Relaxed structures: AgMo on amorphous HfSiO4

The learned potential PET-MAD made the oxide and the electrode by melting and quenching. DFT then relaxed the atoms toward forces of 0.1 eV/Å.

A periodic stack of oxide and electrode (Ag37Hf19Mo37O76Si19), relaxed in r2SCAN:
188
Lattice="10.5 0 0 0 10.5 0 0 0 27.365" pbc="T T T"
Si 10.399 1.721 0.295
O 2.268 9.196 0.314
O 7.332 7.369 0.436
Hf 9.387 8.392 0.642
O 10.246 6.651 0.848
O 5.266 9.2 0.777
O 5.971 4.927 1.264
O 4.034 6.716 1.287
Hf 5.937 0.81 1.406
Si 6.559 8.441 1.391
O 7.616 9.71 1.434
O 3.763 0.893 1.624
O 3.368 4.12 1.703
O 0.026 1.559 1.883
O 8.801 4.7 1.944
Si 4.456 5.299 1.894
O 10.369 9.542 1.938
Hf 1.828 10.408 1.902
Si 9.764 5.961 2.23
O 7.731 1.688 2.342
O 5.496 2.495 2.513
Hf 7.204 3.696 2.514
O 8.874 7.294 2.735
Hf 3.57 2.491 2.844
O 6.38 7.914 2.907
O 2.551 9.021 3.047
Hf 9.097 0.41 3.063
O 0.429 5.698 3.279
O 4.66 5.374 3.499
O 1.997 1.173 3.57
Si 7.775 7.923 3.795
O 8.226 9.412 4.108
O 7.142 4.372 4.296
Si 2.744 8.616 4.606
O 9.608 1.268 4.695
O 3.92 2.089 4.792
O 4.019 7.618 4.808
Si 4.209 6.013 4.931
O 7.642 6.898 5.012
Si 2.7 1.07 5.096
O 1.432 7.829 5.116
Hf 0.974 5.913 5.164
O 10.199 4.026 5.435
O 2.827 5.301 5.366
O 3.048 10.016 5.397
Si 7.004 5.475 5.479
O 5.462 5.681 5.907
O 1.686 1.644 6.204
Hf 10.288 2.036 6.346
O 7.9 4.968 6.712
Si 9.508 4.721 6.785
O 10.353 6.094 6.837
O 9.78 3.475 7.767
Ag 5.787 2.743 7.865
Ag 8.068 1.197 8.309
Ag 8.506 8.823 8.314
Ag 0.043 0.147 8.835
Ag 2.489 1.616 8.811
Ag 1.607 4.646 8.927
Ag 0.6 7.794 8.977
Ag 2.997 9.33 8.963
Ag 6.635 5.136 9.249
Ag 5.879 7.948 9.321
Ag 5.06 0.599 9.443
Ag 3.192 6.742 9.788
Ag 4.176 3.798 9.855
Ag 9.268 4.027 9.933
Mo 8.478 6.975 10.491
Ag 7.356 10.089 10.508
Ag 6.78 2.639 10.567
Mo 1.445 2.869 11.073
Ag 9.291 1.49 11.172
Mo 0.463 6.014 11.232
Mo 1.566 10.348 11.208
Mo 9.87 8.974 11.33
Ag 5.239 6.023 11.494
Mo 4.452 8.994 11.595
Mo 3.441 1.632 11.73
Mo 2.644 4.91 12.066
Mo 7.937 5.072 12.131
Mo 2.09 8.032 12.228
Mo 7.135 8.013 12.379
Ag 6.076 0.855 12.635
Mo 10.333 4.085 12.681
Ag 5.412 3.614 12.857
Mo 0.596 1.271 13.229
Mo 9.575 7.023 13.179
Mo 8.568 10.065 13.281
Mo 3.301 10.334 13.51
Mo 4.379 7.647 13.677
Mo 2.557 2.945 13.773
Mo 8.304 2.634 13.956
Mo 0.514 9.132 14.032
Mo 1.371 5.855 14.108
Mo 6.796 6.237 14.18
Mo 6.151 9.346 14.462
Ag 4.044 5.118 14.779
Mo 4.478 1.8 14.958
Mo 8.975 5.117 14.964
Mo 0.104 3.101 15.21
Mo 2.496 8.184 15.316
Mo 8.408 8.187 15.253
Mo 9.353 0.615 15.464
Mo 1.882 0.683 15.53
Ag 6.317 3.899 15.718
Mo 0.033 7.071 16.061
Mo 4.368 9.729 16.126
Ag 6.744 1.098 16.246
Mo 2.454 3.287 16.494
Ag 5.107 7.043 16.52
Mo 0.191 9.497 16.816
Ag 8.53 3.058 17.068
Ag 2.561 5.98 17.095
Ag 7.614 5.889 17.326
Mo 3.963 1.669 17.423
Ag 6.814 9.097 17.384
Mo 0.693 1.906 17.477
Mo 2.636 9.855 17.659
Ag 0.028 4.849 17.775
Ag 4.732 4.474 17.961
Ag 8.62 0.508 18.308
Ag 9.075 7.954 18.428
Ag 6.449 2.419 18.72
Ag 1.238 7.563 18.806
Ag 2.175 3.717 19.231
Ag 0.498 10.353 19.507
Ag 9.746 2.762 19.66
O 6.289 6.195 19.802
O 7.184 8.974 20.244
O 4.691 0.036 20.569
Si 6.915 7.411 20.627
O 2.888 6.084 21.113
O 5.615 3.812 21.252
Hf 4.835 5.712 21.294
O 8.272 6.919 21.417
O 2.163 10.085 21.508
Si 3.546 0.403 21.607
O 8.364 3.251 21.615
O 5.656 7.638 21.693
Hf 6.209 9.855 21.747
O 0.352 6.671 21.753
O 9.867 9.116 21.785
Si 6.758 2.954 21.923
O 6.881 1.274 21.968
O 3.267 1.939 22.016
O 1.32 4.19 22.055
Si 1.653 5.765 22.096
Si 9.565 7.557 22.096
O 0.238 1.544 22.586
Hf 0.72 10.067 22.836
O 4.344 10.192 22.982
Hf 8.908 2.159 23.183
Hf 1.899 2.718 23.213
O 4.661 5.565 23.242
O 7.21 9.084 23.396
O 6.892 3.211 23.558
O 1.954 6.13 23.673
O 9.387 7.601 23.777
O 1.396 8.752 24.177
O 2.306 0.752 24.285
Si 3.891 0.241 24.461
O 9.857 3.293 24.464
Si 7.929 8.145 24.464
O 10.216 0.155 24.748
O 2.715 3.708 24.664
O 7.897 1.247 24.84
O 4.837 1.442 24.852
Hf 3.698 5.417 24.884
O 7.4 6.782 25.08
Hf 0.745 6.991 25.117
Hf 6.267 2.65 25.409
Si 8.843 0.188 25.604
O 3.657 9.603 25.596
O 10.098 5.521 25.722
O 5.265 4.331 25.839
O 8.216 9.179 25.77
Si 9.495 4.056 25.862
Hf 1.544 9.966 25.907
O 4.981 6.829 26.029
O 2.444 6.76 26.114
O 7.871 4.101 26.154
O 0.129 8.523 26.418
Hf 6.592 5.774 26.566
O 9.224 0.679 27.104
O 10.162 3.191 27.072
O 1.294 1.045 27.156
O 6.322 1.694 27.193
Hf 3.784 7.968 27.177

A periodic stack of oxide and electrode (Ag37Hf19Mo37O76Si19), relaxed in r2SCAN:
188
Lattice="10.5 0 0 0 10.5 0 0 0 27.0861" pbc="T T T"
Hf 9.45 4.195 0.03
O 4.687 0.302 0.305
O 8.407 0.514 0.312
O 0.918 3.902 0.31
O 2.092 9.868 0.313
O 3.371 4.768 0.526
O 1.234 7.01 0.47
O 2.904 2.104 0.875
O 7.063 8.301 0.887
Hf 5.253 8.915 0.884
Si 2.317 3.66 1.03
Hf 0.701 8.851 1.189
Hf 8.132 6.799 1.515
O 9.367 2.609 1.589
Si 9.133 1.024 1.656
O 5.472 3.272 1.771
O 10.487 0.205 2.027
Hf 4.603 1.583 1.975
O 9.137 5.006 2.006
O 6.486 5.785 2.028
O 4.202 8.18 2.402
O 5.87 10.485 2.485
O 2.248 3.787 2.634
O 9.566 7.963 2.553
Si 5.983 4.461 2.788
O 8.249 0.871 3.018
O 1.914 9.333 3.09
Hf 9.123 3.658 3.505
O 7.185 3.734 3.58
Si 3.241 8.479 3.614
Si 7.037 10.437 3.612
O 4.783 4.837 3.835
O 7.51 8.901 3.845
O 4.021 1.581 3.863
Si 1.509 3.691 4.038
Hf 0.801 0.248 4.083
O 0.567 2.312 4.059
Si 9.039 8.37 4.069
O 0.368 4.834 4.158
O 2.639 7.187 4.389
O 9.88 9.598 4.676
O 3.996 9.373 4.754
O 6.632 0.65 4.99
O 9.043 7.044 4.967
O 2.651 3.797 5.169
Si 4.162 4.472 5.277
O 8.957 4.008 5.534
Hf 4.982 1.475 5.569
O 1.825 10.447 5.714
O 5.068 3.377 6.032
Hf 9.923 5.62 5.982
Si 2.677 6.827 5.989
O 3.941 5.81 6.181
Si 3.184 9.685 6.157
O 1.29 6.178 6.421
O 2.934 8.222 6.822
O 4.118 0.263 6.897
Ag 7.92 4.125 8.005
Ag 2.62 3.872 8.294
Ag 8.799 7.061 8.305
Ag 7.211 1.307 8.535
Ag 1.945 0.993 8.67
Ag 5.155 5.011 9.003
Ag 6.295 8.044 8.995
Ag 0.901 8.406 8.951
Ag 10.453 4.988 9.121
Ag 4.539 2.026 9.284
Ag 9.761 2.07 9.294
Ag 8.691 9.511 9.595
Ag 3.554 9.172 9.732
Ag 2.519 6.115 9.995
Mo 7.613 5.61 10.421
Ag 1.506 3.09 10.564
Mo 6.827 3.258 10.613
Ag 5.997 10.396 10.624
Ag 0.591 10.44 10.775
Ag 10.041 7.175 11.025
Ag 4.909 7.047 11.141
Ag 3.102 0.935 11.507
Ag 8.415 0.983 11.565
Mo 4.165 3.813 11.573
Mo 9.14 3.935 11.551
Ag 2.08 8.204 11.947
Ag 7.433 8.251 11.863
Ag 1.081 5.148 12.307
Mo 6.335 5.021 12.55
Mo 5.529 2.027 12.575
Mo 0.275 2.038 12.793
Ag 4.481 9.396 12.751
Mo 9.913 9.314 13.014
Mo 8.759 5.978 13.231
Ag 3.447 6.023 13.324
Mo 2.69 2.916 13.525
Mo 7.806 2.969 13.528
Mo 6.904 10.456 13.745
Mo 1.567 10.463 13.802
Mo 5.922 7.178 14.036
Mo 0.514 7.217 14.181
Mo 10.242 3.931 14.537
Mo 9.262 0.849 14.586
Mo 4.938 3.978 14.613
Mo 3.978 1.008 14.71
Mo 8.319 8.308 14.761
Mo 2.908 8.278 14.915
Mo 7.401 5.115 15.365
Mo 6.461 1.867 15.544
Ag 2.239 4.875 15.573
Mo 5.458 9.276 15.553
Mo 1.068 1.832 15.704
Mo 0.196 9.377 15.939
Mo 9.868 6.207 16.072
Mo 4.712 6.393 16.061
Mo 8.828 2.852 16.386
Mo 7.116 7.356 16.734
Mo 7.756 10.222 16.655
Mo 2.6 10.359 16.702
Mo 1.77 7.478 16.943
Mo 5.648 4.07 16.965
Mo 5.204 0.46 17.345
Ag 3.243 2.614 17.267
Mo 10.109 0.912 17.473
Mo 3.992 8.475 17.609
Ag 0.582 4.056 17.652
Ag 8.127 4.993 18.146
Ag 9.427 8.246 18.203
Ag 3.127 5.238 18.289
Ag 7.314 1.922 18.537
Ag 5.598 6.384 18.918
Ag 6.554 9.065 19.014
Ag 3.65 10.37 19.601
Ag 3.09 7.517 19.933
O 10.393 0.901 20.094
O 0.536 8.721 20.341
O 9.822 3.588 20.581
O 4.397 2.79 20.896
O 7.324 4.557 20.893
O 9.452 6.206 20.893
Si 10.487 10.062 21.046
Si 0.051 2.247 21.103
O 1.671 2.466 21.192
Si 8.873 4.739 21.284
O 9.077 9.35 21.609
Si 3.176 2.179 21.749
Hf 5.542 4.192 21.716
Hf 0.066 7.462 21.891
O 3.378 0.575 21.98
O 4.293 5.61 22.182
O 2.106 7.94 22.306
O 9.761 1.683 22.407
O 0.863 10.291 22.436
O 0.939 5.723 22.821
O 9.065 4.627 22.906
O 3.375 2.953 23.18
Hf 2.78 9.678 23.245
O 6.52 10.391 23.248
Hf 2.897 6.37 23.312
Hf 8.119 9.19 23.312
O 6.902 7.628 23.445
O 6.256 3.769 23.469
O 0.737 3.256 23.642
Si 10.49 4.647 23.675
O 9.728 7.83 23.771
O 4.201 7.998 23.815
Hf 0.262 1.368 24.139
Si 5.673 7.649 24.501
Si 5.853 0.032 24.7
O 4.239 0.218 24.659
Si 3.11 3.304 24.739
O 1.699 10.408 24.743
O 9.001 10.49 24.679
O 2.901 4.93 24.845
O 1.822 7.225 25.006
O 10.261 5.141 25.2
O 5.588 6.18 25.202
Hf 6.047 4.212 25.33
O 2.035 2.271 25.391
O 6.069 9.022 25.418
O 6.774 1.13 25.512
O 4.469 3.011 25.596
O 9.511 2.163 25.669
Hf 10.38 7.244 25.658
Si 8.376 0.991 25.848
Hf 2.973 0.685 26.315
O 7.585 3.855 26.429
Hf 2.855 6.387 26.602
O 10.005 8.825 26.749
O 4.154 7.762 26.815
O 8.964 6.271 26.894

A periodic stack of oxide and electrode (Ag37Hf19Mo37O76Si19), relaxed in r2SCAN:
188
Lattice="10.5 0 0 0 10.5 0 0 0 26.6346" pbc="T T T"
Hf 0.855 2.166 0.31
O 2.943 5.516 0.344
O 9.444 1.934 0.444
Hf 10.174 6.685 0.874
Si 1.92 9.304 0.872
O 7.816 9.944 0.874
O 5.029 7.376 1.185
O 1.067 7.989 1.208
Si 4.847 8.977 1.35
O 1.005 0.107 1.417
O 8.572 7.396 1.528
O 3.307 9.301 1.698
O 7.262 2.858 1.868
Hf 4.031 5.885 1.881
O 1.872 2.715 1.95
O 4.45 3.726 2.013
O 10.463 5.099 2.034
Si 6.018 3.618 2.575
Hf 7.895 8.92 2.647
O 5.781 9.444 2.582
Si 3.248 2.698 2.715
O 4.071 1.337 2.822
O 6.183 5.249 2.784
Si 0.323 0.065 2.998
O 9.75 9.393 3.125
O 10.09 1.464 3.299
O 2.889 6.525 3.304
Si 10.196 5.15 3.619
O 7.414 0.352 3.835
Hf 8.281 2.103 3.787
O 8.582 4.979 3.864
O 1.603 10.292 3.933
Hf 5.333 0.453 4.048
O 6.069 2.824 3.98
O 7.3 7.406 3.971
O 3.05 3.439 4.14
Si 7.165 5.83 4.082
O 0.33 6.552 4.159
O 0.42 3.95 4.453
Si 1.903 6.704 4.593
O 4.103 9.557 4.636
Si 2.557 9.647 5.073
Si 1.885 3.897 5.193
O 6.451 5.182 5.375
O 2.066 8.108 5.356
O 8.028 2.565 5.625
O 2.228 5.45 5.585
O 5.088 1.451 5.84
Hf 6.216 3.336 6.145
O 2.502 0.084 6.377
O 1.974 2.885 6.423
Ag 6.103 8.328 6.934
Ag 8.812 9.595 6.964
Hf 3.503 1.701 7.175
O 4.603 3.426 7.378
Ag 6.54 0.596 7.668
Ag 8.339 6.987 7.804
Ag 0.707 7.347 7.907
Ag 9.674 4.659 8.044
Ag 3.531 8.796 8.165
Ag 0.901 10.228 8.317
Ag 1.699 4.014 8.462
Ag 7.375 3.453 8.886
Ag 9.01 1.174 8.976
Ag 6.04 6.096 9.034
Ag 3.259 6.161 8.996
Mo 4.582 3.502 9.571
Ag 9.193 8.871 9.57
Mo 6.181 9.089 9.58
Mo 4.362 0.297 9.941
Ag 2.088 1.744 9.901
Mo 6.426 1.246 10.371
Ag 8.484 5.537 10.383
Mo 0.722 6.069 10.418
Mo 1.703 8.451 10.486
Ag 10.19 3.226 10.639
Mo 4.429 7.865 10.779
Ag 0.137 0.297 11.093
Mo 2.546 4.28 11.091
Mo 7.165 7.699 11.487
Mo 5.159 5.323 11.653
Ag 7.436 3.396 11.809
Mo 7.953 10.352 11.781
Mo 4.491 2.417 11.91
Mo 9.954 7.666 11.901
Mo 2.772 10.184 12.15
Mo 2.574 7.077 12.461
Mo 5.293 9.762 12.472
Mo 1.677 2.351 12.706
Mo 0.548 5.058 12.934
Ag 9.511 1.898 13.099
Mo 8.011 5.783 13.18
Mo 6.578 1.271 13.502
Mo 3.33 4.538 13.625
Mo 5.218 6.983 13.706
Mo 7.775 8.707 13.718
Ag 0.187 9.922 13.685
Mo 3.647 1.476 14.122
Mo 5.789 3.966 14.09
Mo 10.374 7.269 14.271
Mo 3.121 8.951 14.344
Mo 8.242 3.62 14.735
Mo 1.272 3.751 14.94
Mo 5.542 9.287 15.01
Mo 2.234 6.341 15.113
Mo 7.34 6.512 15.344
Ag 8.579 0.599 15.456
Ag 1.188 1.051 15.621
Mo 9.778 5.304 15.62
Mo 5.907 1.892 15.933
Mo 4.606 5.636 15.932
Mo 3.765 3.115 16.113
Ag 1.073 8.793 16.413
Mo 6.703 4.287 16.661
Ag 8.709 8.526 16.652
Ag 3.621 0.211 16.798
Ag 9.933 3.019 17.198
Ag 3.686 7.961 17.16
Ag 1.736 5.024 17.514
Ag 6.294 9.95 17.619
Ag 10.069 0.284 17.801
Ag 6.232 7.085 17.89
Ag 1.979 2.201 18.104
Ag 8.694 5.691 18.114
Ag 7.659 1.887 18.164
Ag 4.864 2.087 18.588
Ag 4.462 4.874 18.59
O 1.169 5.174 19.795
O 0.453 8.126 19.858
Si 0.507 6.566 20.305
O 9.435 6.171 20.418
O 5.922 9.531 20.398
O 3.225 0.078 20.452
O 8.595 9.384 20.457
O 0.564 10.483 20.831
O 1.718 2.368 20.885
Si 10.162 9.142 20.9
Si 4.384 9.562 21.039
O 3.895 8.037 21.088
Si 1.933 0.787 21.174
Si 7.234 8.898 21.193
O 6.699 4.419 21.502
O 7.177 7.304 21.58
O 9.443 3.53 21.734
Hf 1.241 4.188 21.653
O 1.357 6.587 21.74
O 3.219 4.825 21.8
Hf 8.291 5.427 21.846
O 7.727 1.451 22.305
O 5.202 2.202 22.444
Hf 4.984 4.104 22.426
O 10.005 8.479 22.382
O 4.578 10.148 22.541
Hf 3.404 6.898 22.643
Si 8.933 2.365 22.759
O 7.021 9.389 22.755
O 2.15 0.708 22.852
O 10.197 1.411 23.07
O 10.237 5.397 23.071
O 5.171 6.03 23.161
Hf 6.167 0.752 23.304
O 2.107 8.511 23.29
O 1.569 3.246 23.542
Hf 0.514 7.28 23.599
Si 1.128 1.684 23.734
Hf 6.502 7.542 23.703
O 7.861 5.983 23.82
O 4.543 8.178 24.118
O 8.535 3.068 24.241
O 2.194 6.097 24.156
Hf 3.315 9.748 24.291
O 4.246 3.784 24.442
O 4.425 1.019 24.718
Hf 9.298 4.895 24.911
O 7.148 0.656 25.226
O 1.15 1.161 25.229
Hf 2.435 4.535 25.341
O 7.199 8.463 25.307
Si 4.386 2.468 25.464
O 10.17 6.726 25.454
O 0.546 4.022 25.927
O 2.314 9.396 25.963
O 2.981 2.692 26.241
Si 6.948 9.802 26.175
O 5.715 2.7 26.308
Hf 7.735 2.579 26.39
O 8.177 4.514 26.436
O 5.343 9.73 26.628

A periodic stack of oxide and electrode (Ag37Hf19Mo37O76Si19), relaxed in r2SCAN:
188
Lattice="10.5 0 0 0 10.5 0 0 0 26.7289" pbc="T T T"
O 5.594 5.747 0
O 9.18 2.191 0.098
Si 0.247 1.913 0.306
O 3.9 3.546 0.284
O 0.526 0.303 0.442
O 1.631 4.901 0.54
O 9.78 6.855 0.584
O 6.587 2.676 0.727
O 3.472 10.344 0.733
Hf 4.867 1.704 0.874
Si 8.118 2.908 1.107
O 8.488 4.456 1.228
Hf 1.051 6.636 1.296
O 7.057 7.571 1.337
O 9.46 9.165 1.645
O 0.689 2.567 1.745
Si 0.337 9.911 1.779
O 3.374 5.954 1.855
O 1.647 8.817 1.857
Hf 2.544 3.64 1.959
Si 3.206 9.495 2.109
Hf 8.589 6.142 2.229
O 4.436 8.506 2.211
O 6.001 0.622 2.262
O 3.494 1.993 2.314
O 8.386 2.066 2.577
O 0.009 6.093 2.977
O 0.431 0.278 3.117
Si 7.051 1.295 3.302
Hf 6.082 8.357 3.337
Si 3.888 5.912 3.456
O 3.954 4.275 3.587
O 2.984 10.12 3.622
O 1.474 3.847 3.681
O 7.816 5.062 3.726
O 8.094 7.694 3.747
Hf 0.079 2.328 3.815
O 5.304 6.613 3.76
O 7.664 10.461 4.054
O 2.578 6.449 4.245
O 6.509 2.349 4.365
O 0.105 8.316 4.817
O 5.23 9.319 4.814
O 9.814 3.871 4.925
O 1.565 1.639 4.958
Hf 0.96 5.529 5.029
Si 9.082 7.797 5.049
Hf 1.084 10.099 5.008
Hf 3.158 3.038 5.09
Si 8.453 4.766 5.15
Si 3.95 10.251 5.064
O 9.8 0.625 5.406
O 4.303 1.28 5.403
Si 8.297 0.004 5.587
O 9.259 6.231 5.595
O 8.38 8.913 6.016
O 2.75 9.71 6.021
O 1.946 4.233 6.089
O 7.536 4.123 6.275
Hf 6.253 2.597 6.361
O 4.56 3.689 6.359
O 7.399 0.887 6.552
Ag 2.612 6.405 7.519
Ag 6.724 8.123 7.962
Ag 3.949 8.826 8.219
Mo 4.244 4.135 8.414
Ag 0.546 4.877 8.516
Ag 7.986 5.707 8.736
Ag 7.761 0.386 8.935
Ag 4.969 1.249 8.961
Ag 1.923 2.421 9.116
Mo 4.96 6.368 9.352
Ag 1.461 7.809 9.515
Ag 8.925 3.13 9.553
Ag 9.046 8.479 9.636
Mo 6.046 4.019 10.017
Ag 10.308 0.678 10.122
Ag 2.666 10.395 10.146
Mo 5.788 9.263 10.335
Mo 2.898 5.214 10.43
Ag 9.972 6.055 10.703
Mo 3.974 2.886 11.037
Mo 6.802 1.736 11.14
Mo 6.922 6.941 11.082
Ag 0.644 3.576 11.279
Mo 3.81 8.004 11.321
Mo 7.755 4.416 11.845
Mo 0.44 8.965 11.86
Mo 7.836 9.912 11.863
Mo 4.813 0.341 12.097
Mo 4.837 5.576 12.116
Ag 1.754 1.209 12.38
Mo 1.757 6.712 12.445
Ag 9.238 1.963 12.499
Mo 9.009 7.707 12.787
Mo 5.796 3.191 13.018
Mo 5.878 8.479 13.13
Ag 2.616 4.064 13.177
Ag 10.096 5.11 13.447
Mo 2.874 9.33 13.411
Mo 10.076 10.137 13.874
Mo 6.962 0.762 13.987
Ag 7.012 6.094 13.954
Mo 4.001 1.727 14.238
Mo 3.803 6.963 14.215
Ag 0.593 2.692 14.464
Mo 0.869 7.954 14.624
Mo 7.884 3.549 14.727
Mo 7.898 8.898 14.796
Mo 4.773 4.63 15.035
Mo 4.76 9.836 15.108
Mo 8.792 1.407 15.526
Mo 1.882 5.57 15.46
Ag 1.792 0.424 15.568
Ag 9.145 6.421 15.707
Mo 5.835 2.311 15.963
Mo 5.712 7.376 16.024
Mo 2.916 3.249 16.201
Mo 2.833 8.278 16.243
Ag 10.147 4.015 16.692
Mo 6.676 4.992 16.675
Ag 10.023 9.515 16.782
Mo 3.764 5.977 17.103
Ag 6.857 10.395 17.069
Ag 3.914 0.832 17.43
Ag 0.647 6.895 17.638
Ag 7.887 7.869 17.737
Ag 0.57 1.675 17.765
Mo 4.764 3.67 17.925
Ag 7.963 2.614 17.954
Ag 4.854 8.857 18.283
Ag 1.857 9.723 18.392
Ag 1.76 4.389 18.565
Ag 8.672 5.326 18.653
Ag 5.899 6.312 19.06
Ag 3.02 7.101 19.44
O 10.375 8.198 19.843
O 4.784 3.116 20.067
O 6.668 1.278 20.342
O 8.216 9.704 20.4
Si 9.674 9.303 20.843
Si 6.134 2.703 20.901
O 1.734 3.34 21.056
Si 0.515 7.347 21.119
O 7.328 3.734 21.238
O 0.305 5.788 21.18
Si 7.024 10.468 21.195
O 5.764 9.431 21.293
O 0.18 10.431 21.346
O 1.851 8.085 21.623
Hf 3.43 2.634 21.717
O 3.105 0.686 21.758
O 9.763 8.101 22.094
O 3.289 5.034 22.248
O 5.462 2.509 22.415
Hf 1.207 4.572 22.493
O 4.601 7.375 22.507
Hf 1.778 10.005 22.454
O 7.5 0.311 22.697
Si 5.694 8.56 22.661
O 7.13 7.937 22.99
Si 4.317 5.9 23.11
Hf 7.216 4.033 23.219
O 0.142 3.221 23.533
O 8.645 5.342 23.539
O 2.628 2.955 23.641
O 5.642 5.165 23.586
Hf 8.789 7.248 23.749
O 1.005 6.373 23.854
O 5.233 9.611 23.861
O 1.233 0.687 23.961
Si 1.255 2.275 24.234
O 2.524 8.759 24.261
Hf 6.733 0.774 24.475
O 7.353 2.598 24.524
O 3.494 6.225 24.559
Si 2.082 7.216 24.666
O 9.883 8.415 24.988
Hf 4.008 9.61 25.52
O 7.54 7.302 25.603
O 4.963 0.886 25.675
O 7.708 10.228 25.8
O 1.193 2.45 25.866
O 2.185 7.242 26.305
O 5.11 8.227 26.255
Hf 8.771 8.725 26.508
Hf 3.665 5.445 26.56
Si 6.29 7.176 26.64

A periodic stack of oxide and electrode (Ag37Hf19Mo37O76Si19), relaxed in r2SCAN:
188
Lattice="10.5 0 0 0 10.5 0 0 0 27.8902" pbc="T T T"
O 1.759 9.902 0.017
O 10.263 3.156 0.145
O 4.512 8.581 0.321
O 9.611 0.238 0.772
Si 5.95 4.13 0.834
O 7.059 5.309 0.773
O 4.444 4.796 0.903
O 9.57 6.055 1.427
Hf 0.997 6.397 1.625
O 7.743 7.857 1.567
Si 1.761 9.899 1.643
Hf 10.115 2.011 1.685
O 3.137 6.658 1.667
Hf 7.932 9.875 1.843
O 1.864 4.514 1.869
Si 4.699 9.185 1.892
O 5.981 10.147 2.046
Si 3.349 5.079 2.091
O 0.928 8.54 2.107
O 3.293 9.919 2.144
O 1.218 0.854 2.239
O 6.184 3.358 2.223
O 8.205 1.692 2.364
Hf 7.831 6.22 2.878
O 4.846 8.024 2.983
Si 7.418 2.886 3.176
O 8.419 4.201 3.324
O 9.053 9.447 3.425
O 0.062 2.75 3.539
O 3.957 4.804 3.547
O 1.017 6.422 3.681
O 3.553 1.73 4.12
Hf 0.013 8.304 4.107
O 6.448 6.149 4.237
O 9.191 6.65 4.193
Hf 1.618 1.6 4.274
Hf 10.403 4.743 4.287
O 1.559 9.924 4.317
O 6.782 2.345 4.535
Hf 4.91 7.195 4.722
O 1.803 3.936 4.872
Si 3.238 4.679 5.063
Hf 4.996 2.085 5.344
O 3.346 6.222 5.531
O 5.321 8.675 5.879
O 4.221 3.765 5.971
Si 1.524 9.862 5.981
O 0.376 8.708 6.075
O 1.247 0.971 6.167
O 4.898 0.67 6.648
O 2.919 9.402 6.638
Ag 9.89 4.707 7.049
Si 4.531 9.613 6.951
Ag 1.393 6.633 7.636
Ag 2.056 3.836 8.193
Ag 10.491 1.993 8.423
O 4.914 9.201 8.427
Ag 4.039 5.774 8.644
Ag 9.294 7.206 8.794
Ag 7.744 1.789 9.088
Mo 7.009 5.484 9.284
Ag 2.69 1.033 9.358
Ag 9.845 9.97 9.425
Ag 1.828 8.716 9.661
Mo 9.691 4.476 9.841
Ag 7.315 9.2 9.829
Ag 4.794 3.253 9.918
Mo 4.737 8.202 10.141
Mo 1.624 5.802 10.244
Mo 1.229 3.082 10.781
Mo 7.551 3.909 10.972
Mo 5.336 5.844 11.186
Mo 9.468 1.814 11.341
Mo 7.646 6.739 11.315
Mo 10.479 7.114 11.317
Ag 6.377 1.025 11.407
Mo 0.94 0.214 11.604
Mo 2.972 7.273 11.825
Mo 3.496 9.937 11.811
Mo 3.269 1.924 11.991
Mo 2.95 4.473 12.28
Mo 10.018 4.765 12.257
Mo 5.688 8.613 12.347
Ag 8.673 9.378 12.254
Ag 5.479 3.393 12.804
Mo 1.125 8.73 13.274
Mo 8.224 2.374 13.382
Mo 0.864 2.82 13.489
Ag 7.385 5.101 13.648
Mo 4.746 6.252 13.684
Mo 4.969 0.659 13.829
Mo 10.149 0.511 13.959
Mo 1.819 5.931 13.953
Ag 9.646 6.92 14.014
Mo 2.387 0.716 14.107
Ag 7.211 7.699 14.428
Mo 3.435 8.654 14.406
Mo 7.222 0.134 14.474
Mo 3.256 3.315 14.638
Ag 9.528 4.345 15.194
Ag 6.165 2.777 15.416
Mo 9.019 1.66 15.805
Mo 1.079 7.557 15.91
Mo 3.771 6.27 15.981
Mo 5.493 9.079 15.983
Mo 1.234 10.021 16.029
Mo 1.752 4.538 16.061
Ag 9.068 9.122 16.117
Mo 4.212 0.617 16.247
Mo 1.061 2.009 16.235
Ag 6.63 5.641 16.334
Mo 3.159 8.42 17.067
Ag 9.383 6.292 17.222
Ag 4.441 3.95 17.302
Ag 7.071 0.491 17.439
Ag 7.279 3.299 17.884
Ag 10.008 3.647 18.007
Ag 7.292 8.03 17.962
Ag 9.958 0.778 18.291
Ag 1.948 6.054 18.396
Ag 0.327 8.518 18.414
Ag 2.365 0.393 18.526
Ag 4.915 6.587 18.553
Ag 2.17 3.175 18.675
Ag 4.932 1.796 18.829
Ag 5.069 9.547 18.837
Ag 2.786 8.339 19.861
O 10.056 10.009 20.579
O 5.469 6.294 20.853
O 8.18 7.965 20.9
O 2.161 1.84 21.182
Hf 0.334 1.185 21.416
Si 9.476 8.772 21.445
O 4.045 3.618 21.64
O 9.681 2.724 21.675
O 8.062 4.899 21.735
O 0.156 7.704 21.73
Hf 7.136 6.591 21.91
Hf 4.078 5.529 21.985
O 2.377 6.457 22.037
Si 3.343 2.268 22.195
O 0.146 5.083 22.283
O 4.422 1.089 22.428
Si 9.341 4.139 22.362
Si 0.85 6.514 22.565
O 9.082 9.517 22.855
O 0.729 0.583 23.224
O 6.457 9.415 23.154
O 5.481 6.231 23.386
O 7.166 1.891 23.603
O 7.948 7.294 23.649
O 2.679 2.575 23.662
Si 7.872 8.888 23.701
Hf 5.668 0.624 23.831
O 8.944 3.852 23.95
O 3.708 4.814 24.185
O 0.821 6.79 24.151
Si 7.561 3.12 24.572
O 6.378 4.237 24.726
Si 5.207 5.345 24.736
Si 0.992 0.306 24.773
Si 2.715 3.645 24.86
O 2.554 0.283 25.18
O 1.22 4.055 25.215
O 7.987 9.542 25.244
O 0.386 9.352 25.307
O 5.215 1.755 25.358
O 0.034 1.231 25.771
O 5.374 9.664 25.752
O 8.194 2.754 26.005
Hf 0.789 7.389 25.976
O 2.805 8.02 26.146
Hf 10.007 3.641 26.155
O 4.882 5.95 26.177
O 3.433 3.308 26.277
O 9.585 5.612 26.429
Si 6.765 9.15 26.386
Si 4.651 2.319 26.736
O 6.944 7.596 26.677
Hf 3.454 9.976 26.728
Hf 9.523 10.157 26.753
O 9.761 8.167 27.204
O 5.84 3.142 27.479
O 1.652 6.321 27.512
Hf 3.675 6.81 27.506
O 7.517 10.022 27.546
O 4.092 1.12 27.642
Hf 8.393 6.646 27.692
